Relaxed structures: F-43m AlSb(100) on Fdd2 Sr3P4(100)

8 cells of AlSb(100) on 3 of Sr3P4(100), with [001] along [01-3]; the film is strained by +0.4% and −0.5% in the plane and +0.1% along its normal. The learned potential PET-MAD placed the film on the substrate, for up to three pairs of terminations. DFT then relaxed up to 6 Å on each side of the interface, with the rest of the substrate held and the rest of the film rigid, and the same atoms of each slab alone.

The interface (64 Al, 84 P, 64 Sb and 63 Sr atoms), relaxed in r2SCAN+rVV10:
275
Lattice="8.7556 8.6779 0 -8.7556 8.6779 0 0 0 64" pbc="T T F"
P -3.234 7.118 6.772
P 2.603 7.118 6.772
P -0.315 15.796 6.772
P -3.408 8.919 7.915
P 2.429 8.919 7.915
P 8.266 8.919 7.915
Sr -6.323 8.123 8.047
Sr -0.486 8.123 8.047
Sr 5.351 8.123 8.047
Sr -0.379 2.856 8.992
Sr -3.298 11.534 8.992
Sr 2.539 11.534 8.992
Sr -3.217 6.004 9.394
Sr 2.62 6.004 9.394
Sr -0.298 14.682 9.394
P -0.205 5.669 10.14
P 5.632 5.669 10.14
P 2.713 14.347 10.14
P 0.186 0.192 10.158
P -2.732 8.87 10.158
P 3.105 8.87 10.158
P -6.875 10.282 10.574
P -1.038 10.282 10.574
P 4.799 10.282 10.574
P -1.537 4.357 11.342
P 4.3 4.357 11.342
P 1.382 13.035 11.342
Sr 1.415 4.29 12.45
Sr -4.376 10.077 12.394
Sr 1.461 10.077 12.394
Sr 7.298 10.077 12.394
Sr -1.503 12.968 12.45
Sr 4.334 12.968 12.45
Sr -7.23 7.356 12.462
Sr -1.393 7.356 12.462
Sr 4.444 7.356 12.462
P -1.469 4.319 13.576
P -4.387 12.997 13.576
P 1.45 12.997 13.576
P -4.433 7.342 13.733
P 1.404 7.342 13.733
P 7.241 7.342 13.733
P -0.055 3.003 14.684
P -2.974 11.681 14.684
P 2.863 11.681 14.684
P -5.846 8.658 14.841
P -0.009 8.658 14.841
P 5.828 8.658 14.841
Sr -2.911 2.921 15.96
Sr 2.926 2.921 15.96
Sr 0.008 5.757 16.025
Sr -2.94 8.678 15.992
Sr 2.897 8.678 15.992
Sr 8.734 8.678 15.992
Sr 0.008 11.599 15.96
Sr -2.911 14.435 16.025
Sr 2.927 14.435 16.025
P -5.847 8.697 17.144
P -0.009 8.697 17.144
P 5.828 8.697 17.144
P -2.974 5.675 17.301
P 2.863 5.675 17.301
P -0.055 14.353 17.301
P -4.433 10.014 18.252
P 1.404 10.014 18.252
P 7.241 10.014 18.252
P -4.387 4.359 18.409
P 1.45 4.359 18.409
P -1.469 13.037 18.409
Sr -7.288 10.096 19.528
Sr -1.451 10.096 19.528
Sr 4.386 10.096 19.528
Sr -1.481 4.339 19.56
Sr 4.356 4.339 19.56
Sr -4.37 7.26 19.593
Sr 1.467 7.26 19.593
Sr 7.304 7.26 19.593
Sr 1.438 13.017 19.56
P 1.45 4.319 20.711
P -1.469 12.997 20.711
P 4.368 12.997 20.711
P -7.352 7.342 20.869
P -1.515 7.342 20.869
P 4.322 7.342 20.869
P -2.974 3.003 21.82
P 2.863 3.003 21.82
P -0.055 11.681 21.82
P -2.928 8.658 21.977
P 2.909 8.658 21.977
P -0.009 17.336 21.977
Sr 0.008 2.921 23.095
Sr -5.859 8.678 23.128
Sr -0.022 8.678 23.128
Sr 5.815 8.678 23.128
Sr -2.911 11.599 23.095
Sr 2.926 11.599 23.095
Sr -2.911 5.757 23.161
Sr 2.926 5.757 23.161
Sr 0.008 14.435 23.161
P -0.009 0.02 24.279
P -2.928 8.697 24.279
P 2.909 8.697 24.279
P -0.055 5.675 24.436
P -2.974 14.353 24.436
P 2.863 14.353 24.436
P -7.352 10.014 25.387
P -1.515 10.014 25.387
P 4.322 10.014 25.387
P -1.469 4.359 25.545
P 4.368 4.359 25.545
P 1.45 13.037 25.545
Sr 7.293 10.096 26.648
Sr 1.412 4.348 26.684
Sr -7.293 7.237 26.73
Sr -1.528 7.248 26.74
Sr 4.384 7.253 26.693
Sr -4.368 10.063 26.701
Sr 1.442 10.13 26.664
Sr -1.491 12.996 26.722
Sr 4.337 13.03 26.709
P 4.321 4.322 27.847
P 1.431 13.024 27.848
P -1.502 4.303 27.863
P 7.248 7.293 27.894
P 1.254 7.388 27.986
P -4.43 7.274 28.145
P -0.069 3.005 28.966
P 5.858 8.638 29.044
P -3.04 11.677 28.998
P 2.854 11.763 28.98
P -0.194 8.708 29.083
P -5.905 8.529 29.191
Sr 2.928 8.645 30.083
Sr 2.805 2.951 30.161
Sr -0.052 17.282 30.154
Sr -0.026 5.804 30.295
Sr 5.828 5.775 30.284
Sr 0.113 11.548 30.317
Sr 5.77 11.541 30.263
Sr -3.06 8.786 30.419
Sr 2.965 14.368 30.629
P 5.807 8.693 31.299
P 0.165 8.63 31.427
P -6.138 8.756 31.485
Sb 2.914 5.813 31.973
Sb -2.666 5.604 32.212
Sb -0.253 14.342 32.169
Sb 2.937 10.699 32.317
P 7.366 9.927 32.393
P -1.314 9.953 32.443
P -4.918 10.288 32.643
Al -1.366 7.774 33.454
Al -1.652 3.435 33.557
Al 3.036 3.714 33.627
Al 7.493 7.846 33.565
Al 3.015 8.114 33.567
Al -1.062 12.162 33.592
Al -5.601 8.397 33.897
Al 3.037 11.998 34.432
Sb 0.725 3.551 35.031
Sb 0.814 7.846 35.105
Sb 5.244 7.828 35.096
Sb -3.423 12.232 35.078
Sb -7.893 7.989 35.216
Sb -3.414 7.885 35.26
Sb -3.404 3.513 35.537
Sb 0.725 12.257 35.538
Al 0.833 5.693 36.703
Al 5.233 5.699 36.722
Al -3.518 10.101 36.749
Al 0.837 1.473 36.758
Al 0.825 9.931 36.81
Al 5.241 9.889 36.822
Al 0.849 14.536 36.841
Al -3.521 5.782 36.858
Sb -1.34 1.385 38.314
Sb -5.718 5.724 38.314
Sb -1.34 5.724 38.314
Sb 3.037 5.724 38.314
Sb -5.718 10.062 38.314
Sb -1.34 10.062 38.314
Sb 3.037 10.062 38.314
Sb -1.34 14.402 38.314
Al -1.341 3.554 39.864
Al 3.037 3.554 39.864
Al -5.718 7.893 39.864
Al -1.341 7.893 39.864
Al 3.037 7.893 39.864
Al 7.415 7.893 39.864
Al -1.341 12.232 39.864
Al 3.037 12.232 39.864
Sb -3.529 3.554 41.4
Sb 0.848 3.554 41.4
Sb -7.907 7.893 41.4
Sb -3.529 7.893 41.4
Sb 0.848 7.893 41.4
Sb 5.226 7.893 41.4
Sb -3.529 12.232 41.4
Sb 0.848 12.232 41.4
Al 0.848 1.384 42.95
Al -3.529 5.723 42.95
Al 0.848 5.723 42.95
Al 5.226 5.723 42.95
Al -3.529 10.062 42.95
Al 0.848 10.062 42.95
Al 5.226 10.062 42.95
Al 0.848 14.401 42.95
Sb -1.34 1.385 44.486
Sb -5.718 5.724 44.486
Sb -1.34 5.724 44.486
Sb 3.037 5.724 44.486
Sb -5.718 10.062 44.486
Sb -1.34 10.062 44.486
Sb 3.037 10.062 44.486
Sb -1.34 14.402 44.486
Al -1.341 3.554 46.036
Al 3.037 3.554 46.036
Al -5.718 7.893 46.036
Al -1.341 7.893 46.036
Al 3.037 7.893 46.036
Al 7.415 7.893 46.036
Al -1.341 12.232 46.036
Al 3.037 12.232 46.036
Sb -3.529 3.554 47.572
Sb 0.848 3.554 47.572
Sb -7.907 7.893 47.572
Sb -3.529 7.893 47.572
Sb 0.848 7.893 47.572
Sb 5.226 7.893 47.572
Sb -3.529 12.232 47.572
Sb 0.848 12.232 47.572
Al 0.848 1.384 49.122
Al -3.529 5.723 49.122
Al 0.848 5.723 49.122
Al 5.226 5.723 49.122
Al -3.529 10.062 49.122
Al 0.848 10.062 49.122
Al 5.226 10.062 49.122
Al 0.848 14.401 49.122
Sb -1.34 1.385 50.658
Sb -5.718 5.724 50.658
Sb -1.34 5.724 50.658
Sb 3.037 5.724 50.658
Sb -5.718 10.062 50.658
Sb -1.34 10.062 50.658
Sb 3.037 10.062 50.658
Sb -1.34 14.402 50.658
Al 3.036 3.532 52.207
Al -1.341 3.574 52.194
Al -5.719 7.913 52.194
Al -1.342 7.871 52.207
Al 3.037 7.913 52.194
Al 7.414 7.871 52.207
Al 3.036 12.21 52.207
Al -1.341 12.252 52.194
Sb -3.52 3.572 53.747
Sb 0.84 3.572 53.746
Sb -7.898 7.911 53.747
Sb -3.538 7.911 53.746
Sb 0.858 7.911 53.747
Sb 5.218 7.911 53.746
Sb -3.52 12.25 53.747
Sb 0.84 12.25 53.746
Al 0.207 1.402 55.145
Al -4.171 5.741 55.145
Al 4.585 5.741 55.145
Al 0.207 10.08 55.145
Al 1.475 5.74 55.152
Al -2.903 10.079 55.152
Al 5.853 10.079 55.152
Al 1.475 14.418 55.152
Sb 3.035 5.597 57.158
Sb -1.343 9.936 57.158
Sb 7.413 9.936 57.158
Sb 3.035 14.275 57.158

The strained slab of F-43m AlSb(100) alone (64 Al and 64 Sb atoms), relaxed in r2SCAN+rVV10:
128
Lattice="8.7556 8.6779 0 -8.7556 8.6779 0 0 0 38.4" pbc="T T F"
Sb 2.864 9.778 6.505
Sb -2.03 14.409 6.613
Sb -0.54 5.629 6.732
Sb 2.399 5.459 6.779
Al 2.891 7.769 8.199
Al 2.901 11.379 8.447
Al 2.854 3.381 8.491
Al -1.485 12.854 8.544
Al 7.229 7.281 8.567
Al -1.314 4.101 8.72
Al -1.238 7.264 8.709
Al -5.832 9.293 8.745
Sb -7.957 7.911 9.805
Sb -3.647 7.91 9.764
Sb 5.083 12.243 9.841
Sb 5.04 7.902 9.895
Sb 0.771 12.248 9.866
Sb 0.897 7.948 10.022
Sb -3.64 12.19 9.952
Sb 0.776 3.461 10.149
Al -3.664 5.751 11.427
Al 0.785 14.424 11.444
Al 5.122 5.737 11.465
Al 0.75 5.753 11.52
Al -3.594 10.017 11.475
Al 0.728 10.123 11.506
Al 5.136 10.06 11.456
Al 0.711 1.254 11.551
Sb -1.443 5.715 13.013
Sb 2.935 5.715 13.013
Sb -5.821 10.054 13.013
Sb -1.443 10.054 13.013
Sb 2.935 10.054 13.013
Sb 7.313 10.054 13.013
Sb -1.443 14.393 13.013
Sb 2.935 14.393 13.013
Al -1.443 3.545 14.563
Al 2.935 3.545 14.563
Al -5.821 7.884 14.563
Al -1.443 7.884 14.563
Al 2.935 7.884 14.563
Al 7.312 7.884 14.563
Al -1.443 12.223 14.563
Al 2.935 12.223 14.563
Sb 0.746 3.545 16.099
Sb -3.632 7.884 16.099
Sb 0.746 7.884 16.099
Sb 5.124 7.884 16.099
Sb -3.632 12.223 16.099
Sb 0.746 12.223 16.099
Sb 5.124 12.223 16.099
Sb 0.746 16.562 16.099
Al 0.746 1.375 17.649
Al -3.632 5.714 17.649
Al 0.746 5.714 17.649
Al 5.124 5.714 17.649
Al -3.632 10.053 17.649
Al 0.746 10.053 17.649
Al 5.124 10.053 17.649
Al 0.746 14.392 17.649
Sb -1.443 5.715 19.185
Sb 2.935 5.715 19.185
Sb -5.821 10.054 19.185
Sb -1.443 10.054 19.185
Sb 2.935 10.054 19.185
Sb 7.313 10.054 19.185
Sb -1.443 14.393 19.185
Sb 2.935 14.393 19.185
Al -1.443 3.545 20.735
Al 2.935 3.545 20.735
Al -5.821 7.884 20.735
Al -1.443 7.884 20.735
Al 2.935 7.884 20.735
Al 7.312 7.884 20.735
Al -1.443 12.223 20.735
Al 2.935 12.223 20.735
Sb 0.746 3.545 22.271
Sb -3.632 7.884 22.271
Sb 0.746 7.884 22.271
Sb 5.124 7.884 22.271
Sb -3.632 12.223 22.271
Sb 0.746 12.223 22.271
Sb 5.124 12.223 22.271
Sb 0.746 16.562 22.271
Al 0.746 1.375 23.821
Al -3.632 5.714 23.821
Al 0.746 5.714 23.821
Al 5.124 5.714 23.821
Al -3.632 10.053 23.821
Al 0.746 10.053 23.821
Al 5.124 10.053 23.821
Al 0.746 14.392 23.821
Sb -1.443 5.715 25.357
Sb 2.935 5.715 25.357
Sb -5.821 10.054 25.357
Sb -1.443 10.054 25.357
Sb 2.935 10.054 25.357
Sb 7.313 10.054 25.357
Sb -1.443 14.393 25.357
Sb 2.935 14.393 25.357
Al 2.934 3.524 26.906
Al -1.443 3.566 26.893
Al -5.821 7.904 26.893
Al -1.444 7.863 26.906
Al 2.934 7.904 26.893
Al 7.311 7.863 26.906
Al -1.443 12.243 26.893
Al 2.934 12.201 26.906
Sb 0.737 3.563 28.444
Sb -3.64 7.902 28.444
Sb 0.755 7.902 28.446
Sb 5.115 7.902 28.444
Sb -3.622 12.241 28.446
Sb 0.737 12.241 28.444
Sb 5.133 12.241 28.446
Sb 0.755 16.58 28.446
Al 0.104 1.393 29.844
Al -4.273 5.732 29.844
Al 4.482 5.732 29.844
Al 0.104 10.071 29.844
Al 1.372 5.731 29.851
Al -3.005 10.07 29.851
Al 5.75 10.07 29.851
Al 1.372 14.409 29.851
Sb 2.933 5.588 31.856
Sb -1.445 9.927 31.856
Sb 7.311 9.927 31.856
Sb 2.933 14.266 31.856

The interface (64 Al, 84 P, 64 Sb and 63 Sr atoms), relaxed in r2SCAN+rVV10:
275
Lattice="8.7556 8.6779 0 -8.7556 8.6779 0 0 0 64" pbc="T T F"
P -3.234 7.118 7.771
P 2.603 7.118 7.771
P -0.315 15.796 7.771
P -3.408 8.919 8.913
P 2.429 8.919 8.913
P 8.266 8.919 8.913
Sr -6.323 8.123 9.045
Sr -0.486 8.123 9.045
Sr 5.351 8.123 9.045
Sr -0.379 2.856 9.99
Sr -3.298 11.534 9.99
Sr 2.539 11.534 9.99
Sr -3.217 6.004 10.392
Sr 2.62 6.004 10.392
Sr -0.298 14.682 10.392
P -0.205 5.669 11.138
P 5.632 5.669 11.138
P 2.713 14.347 11.138
P 0.186 0.192 11.156
P -2.732 8.87 11.156
P 3.105 8.87 11.156
P -6.875 10.282 11.572
P -1.038 10.282 11.572
P 4.799 10.282 11.572
P -1.537 4.357 12.341
P 4.3 4.357 12.341
P 1.382 13.035 12.341
Sr 1.415 4.29 13.448
Sr -4.376 10.077 13.392
Sr 1.461 10.077 13.392
Sr 7.298 10.077 13.392
Sr -1.503 12.968 13.448
Sr 4.334 12.968 13.448
Sr -7.23 7.356 13.46
Sr -1.393 7.356 13.46
Sr 4.444 7.356 13.46
P -1.469 4.319 14.574
P -4.387 12.997 14.574
P 1.45 12.997 14.574
P -4.433 7.342 14.731
P 1.404 7.342 14.731
P 7.241 7.342 14.731
P -0.055 3.003 15.682
P -2.974 11.681 15.682
P 2.863 11.681 15.682
P -5.846 8.658 15.839
P -0.009 8.658 15.839
P 5.828 8.658 15.839
Sr -2.911 2.921 16.958
Sr 2.926 2.921 16.958
Sr 0.008 5.757 17.023
Sr -2.94 8.678 16.991
Sr 2.897 8.678 16.991
Sr 8.734 8.678 16.991
Sr 0.008 11.599 16.958
Sr -2.911 14.435 17.023
Sr 2.927 14.435 17.023
P -5.847 8.697 18.142
P -0.009 8.697 18.142
P 5.828 8.697 18.142
P -2.974 5.675 18.299
P 2.863 5.675 18.299
P -0.055 14.353 18.299
P -4.433 10.014 19.25
P 1.404 10.014 19.25
P 7.241 10.014 19.25
P -4.387 4.359 19.407
P 1.45 4.359 19.407
P -1.469 13.037 19.407
Sr -7.288 10.096 20.526
Sr -1.451 10.096 20.526
Sr 4.386 10.096 20.526
Sr -1.481 4.339 20.558
Sr 4.356 4.339 20.558
Sr -4.37 7.26 20.591
Sr 1.467 7.26 20.591
Sr 7.304 7.26 20.591
Sr 1.438 13.017 20.558
P 1.45 4.319 21.709
P -1.469 12.997 21.709
P 4.368 12.997 21.709
P -7.352 7.342 21.867
P -1.515 7.342 21.867
P 4.322 7.342 21.867
P -2.974 3.003 22.818
P 2.863 3.003 22.818
P -0.055 11.681 22.818
P -2.928 8.658 22.975
P 2.909 8.658 22.975
P -0.009 17.336 22.975
Sr 0.008 2.921 24.093
Sr -5.859 8.678 24.126
Sr -0.022 8.678 24.126
Sr 5.815 8.678 24.126
Sr -2.911 11.599 24.093
Sr 2.926 11.599 24.093
Sr -2.911 5.757 24.159
Sr 2.926 5.757 24.159
Sr 0.008 14.435 24.159
P -0.009 0.02 25.277
P -2.928 8.697 25.277
P 2.909 8.697 25.277
P -0.055 5.675 25.435
P -2.974 14.353 25.435
P 2.863 14.353 25.435
P -7.352 10.014 26.385
P -1.515 10.014 26.385
P 4.322 10.014 26.385
P -1.469 4.359 26.543
P 4.368 4.359 26.543
P 1.45 13.037 26.543
Sr -1.432 1.432 27.626
Sr -4.327 4.428 27.576
Sr -4.391 10.138 27.578
Sr 1.428 15.923 27.648
Sr -1.448 7.246 27.724
Sr 4.339 7.263 27.733
Sr -1.491 12.985 27.73
Sr 1.423 4.401 27.788
Sr 1.467 9.964 27.807
P -4.471 7.272 28.794
P 1.452 12.95 28.794
P 4.288 4.314 28.864
P -1.475 4.352 28.872
P -1.436 15.868 29.06
P 1.687 7.155 29.603
P 3.12 11.64 29.651
P -5.875 8.777 29.794
P 5.855 8.692 29.872
P -0.081 3.058 30.023
P -3.031 11.771 30.028
P -0.073 8.51 30.111
Sr -3.025 8.701 30.903
Sr -0.086 0.17 31.095
Sr -5.85 5.808 31.13
Sr 5.497 5.897 31.201
Sr 5.764 11.546 31.152
Sr -5.831 11.44 31.381
Sr -0.171 5.747 31.6
P 2.387 11.57 31.693
Sr -0.549 11.704 31.889
P -6.19 8.546 31.972
P 5.686 8.633 32.084
P -0.457 8.855 32.266
Sr 2.546 8.654 32.355
P -4.56 9.227 33.205
Sb -3.189 5.452 33.323
P 7.113 9.928 33.354
Al 3.426 12.215 33.698
Al -1.732 7.666 34.086
Al 7.26 7.679 34.2
Sb 1.004 15.543 34.378
Sb 1.041 2.784 34.451
Sb -2.755 11.676 34.549
Sb 0.896 6.86 34.637
Sb 4.872 6.745 34.729
Al -5.213 10.797 34.742
Sb 1.092 11.42 34.751
Sb 5.335 10.855 34.938
Al -2.912 9.214 35.812
Al -7.594 9.127 35.93
Al -3.12 4.655 35.966
Al 1.124 9.107 36.137
Al 1.155 4.782 36.227
Al 1.095 13.58 36.24
Al 5.385 8.713 36.434
Al -3.207 13.478 36.367
Sb -5.293 9.186 37.472
Sb 7.774 9.127 37.644
Sb 3.415 13.545 37.61
Sb -1.063 4.828 37.682
Sb -1.028 9.19 37.729
Sb 3.312 4.805 37.779
Sb 3.208 9.145 37.797
Sb -1.014 13.529 37.814
Al -1.026 2.658 39.248
Al -5.404 6.997 39.248
Al -1.026 6.997 39.248
Al 3.352 6.997 39.248
Al -5.404 11.335 39.248
Al -1.026 11.335 39.248
Al 3.352 11.335 39.248
Al -1.026 15.674 39.248
Sb 1.163 2.658 40.784
Sb -3.215 6.997 40.784
Sb 1.163 6.997 40.784
Sb 5.541 6.997 40.784
Sb -3.215 11.336 40.784
Sb 1.163 11.336 40.784
Sb 5.541 11.336 40.784
Sb 1.163 15.675 40.784
Al -3.215 4.827 42.334
Al 1.163 4.827 42.334
Al -7.593 9.166 42.334
Al -3.215 9.166 42.334
Al 1.163 9.166 42.334
Al 5.541 9.166 42.334
Al -3.215 13.505 42.334
Al 1.163 13.505 42.334
Sb -1.026 4.827 43.87
Sb 3.352 4.827 43.87
Sb -5.404 9.166 43.87
Sb -1.026 9.166 43.87
Sb 3.352 9.166 43.87
Sb 7.73 9.166 43.87
Sb -1.026 13.505 43.87
Sb 3.352 13.505 43.87
Al -1.026 2.658 45.42
Al -5.404 6.997 45.42
Al -1.026 6.997 45.42
Al 3.352 6.997 45.42
Al -5.404 11.335 45.42
Al -1.026 11.335 45.42
Al 3.352 11.335 45.42
Al -1.026 15.674 45.42
Sb 1.163 2.658 46.956
Sb -3.215 6.997 46.956
Sb 1.163 6.997 46.956
Sb 5.541 6.997 46.956
Sb -3.215 11.336 46.956
Sb 1.163 11.336 46.956
Sb 5.541 11.336 46.956
Sb 1.163 15.675 46.956
Al -3.215 4.827 48.506
Al 1.163 4.827 48.506
Al -7.593 9.166 48.506
Al -3.215 9.166 48.506
Al 1.163 9.166 48.506
Al 5.541 9.166 48.506
Al -3.215 13.505 48.506
Al 1.163 13.505 48.506
Sb -1.026 4.827 50.042
Sb 3.352 4.827 50.042
Sb -5.404 9.166 50.042
Sb -1.026 9.166 50.042
Sb 3.352 9.166 50.042
Sb 7.73 9.166 50.042
Sb -1.026 13.505 50.042
Sb 3.352 13.505 50.042
Al -1.026 2.658 51.592
Al -5.404 6.997 51.592
Al -1.026 6.997 51.592
Al 3.352 6.997 51.592
Al -5.404 11.335 51.592
Al -1.026 11.335 51.592
Al 3.352 11.335 51.592
Al -1.026 15.674 51.592
Sb 1.125 2.654 53.125
Sb -3.253 6.993 53.125
Sb 1.202 6.994 53.123
Sb 5.503 6.993 53.125
Sb -3.176 11.333 53.123
Sb 1.125 11.332 53.125
Sb 5.579 11.333 53.123
Sb 1.201 15.672 53.123
Al -3.218 4.824 54.726
Al 1.167 4.829 54.721
Al -7.596 9.163 54.726
Al -3.211 9.167 54.721
Al 1.16 9.163 54.726
Al 5.545 9.167 54.721
Al -3.218 13.502 54.726
Al 1.167 13.506 54.721
Al -1.007 2.671 55.586
Al -5.384 7.01 55.586
Al 3.371 7.01 55.586
Al -1.007 11.349 55.586
Sb 3.351 4.556 56.307
Sb -1.024 5.127 56.297
Sb -1.027 8.895 56.307
Sb 7.728 8.895 56.307
Sb -5.402 9.466 56.297
Sb 3.354 9.466 56.297
Sb 3.351 13.234 56.307
Sb -1.024 13.805 56.297

The strained slab of F-43m AlSb(100) alone (64 Al and 64 Sb atoms), relaxed in r2SCAN+rVV10:
128
Lattice="8.7556 8.6779 0 -8.7556 8.6779 0 0 0 35.84" pbc="T T F"
Sb 0.842 2.653 6.993
Sb -3.535 6.992 6.993
Sb 1.433 6.991 6.994
Sb 5.219 6.991 6.994
Sb -2.946 11.33 6.994
Sb 0.841 11.33 6.994
Sb 5.815 11.331 6.995
Sb 1.437 15.67 6.995
Al -1.051 6.996 7.414
Al -5.43 11.335 7.414
Al 3.328 11.334 7.392
Al -1.049 15.674 7.394
Al -3.241 4.823 8.631
Al 1.134 4.822 8.63
Al -7.619 9.162 8.631
Al -3.243 9.16 8.631
Al 1.139 9.16 8.632
Al 5.513 9.16 8.631
Al -3.238 13.499 8.632
Al 1.135 13.499 8.631
Sb -1.054 4.832 10.207
Sb 3.325 4.803 10.205
Sb -1.053 9.142 10.205
Sb 7.702 9.143 10.206
Sb -5.431 9.171 10.207
Sb 3.326 9.17 10.208
Sb -1.052 13.509 10.208
Sb 3.325 13.482 10.206
Al -1.053 2.648 11.755
Al -5.431 6.987 11.755
Al -1.053 6.987 11.755
Al 3.325 6.987 11.755
Al -5.431 11.326 11.755
Al -1.053 11.326 11.755
Al 3.325 11.326 11.755
Al -1.053 15.665 11.755
Sb 1.136 2.648 13.29
Sb -3.242 6.987 13.29
Sb 1.136 6.987 13.29
Sb 5.514 6.987 13.29
Sb -3.242 11.326 13.29
Sb 1.136 11.326 13.29
Sb 5.514 11.326 13.29
Sb 1.136 15.665 13.29
Al -3.242 4.817 14.84
Al 1.136 4.817 14.84
Al -7.62 9.156 14.84
Al -3.242 9.156 14.84
Al 1.136 9.156 14.84
Al 5.514 9.156 14.84
Al -3.242 13.495 14.84
Al 1.136 13.495 14.84
Sb -1.053 4.818 16.376
Sb 3.325 4.818 16.376
Sb -5.431 9.157 16.376
Sb -1.053 9.157 16.376
Sb 3.325 9.157 16.376
Sb 7.703 9.157 16.376
Sb -1.053 13.496 16.376
Sb 3.325 13.496 16.376
Al -1.053 2.648 17.926
Al -5.431 6.987 17.926
Al -1.053 6.987 17.926
Al 3.325 6.987 17.926
Al -5.431 11.326 17.926
Al -1.053 11.326 17.926
Al 3.325 11.326 17.926
Al -1.053 15.665 17.926
Sb 1.136 2.648 19.462
Sb -3.242 6.987 19.462
Sb 1.136 6.987 19.462
Sb 5.514 6.987 19.462
Sb -3.242 11.326 19.462
Sb 1.136 11.326 19.462
Sb 5.514 11.326 19.462
Sb 1.136 15.665 19.462
Al -3.242 4.817 21.012
Al 1.136 4.817 21.012
Al -7.62 9.156 21.012
Al -3.242 9.156 21.012
Al 1.136 9.156 21.012
Al 5.514 9.156 21.012
Al -3.242 13.495 21.012
Al 1.136 13.495 21.012
Sb -1.053 4.818 22.548
Sb 3.325 4.818 22.548
Sb -5.431 9.157 22.548
Sb -1.053 9.157 22.548
Sb 3.325 9.157 22.548
Sb 7.703 9.157 22.548
Sb -1.053 13.496 22.548
Sb 3.325 13.496 22.548
Al -1.053 2.648 24.098
Al -5.431 6.987 24.098
Al -1.053 6.987 24.098
Al 3.325 6.987 24.098
Al -5.431 11.326 24.098
Al -1.053 11.326 24.098
Al 3.325 11.326 24.098
Al -1.053 15.665 24.098
Sb 1.098 2.644 25.631
Sb -3.28 6.984 25.631
Sb 1.175 6.985 25.629
Sb 5.476 6.984 25.631
Sb -3.203 11.323 25.629
Sb 1.098 11.322 25.631
Sb 5.552 11.323 25.629
Sb 1.175 15.662 25.629
Al -3.245 4.814 27.232
Al 1.14 4.819 27.227
Al -7.623 9.153 27.232
Al -3.238 9.158 27.227
Al 1.133 9.153 27.232
Al 5.518 9.158 27.227
Al -3.245 13.492 27.232
Al 1.14 13.497 27.227
Al -1.034 2.662 28.093
Al -5.411 7.001 28.093
Al 3.344 7 28.093
Al -1.034 11.339 28.093
Sb 3.324 4.546 28.813
Sb -1.051 5.117 28.803
Sb -1.054 8.885 28.813
Sb 7.701 8.885 28.813
Sb -5.428 9.456 28.803
Sb 3.327 9.456 28.803
Sb 3.324 13.224 28.813
Sb -1.051 13.795 28.803
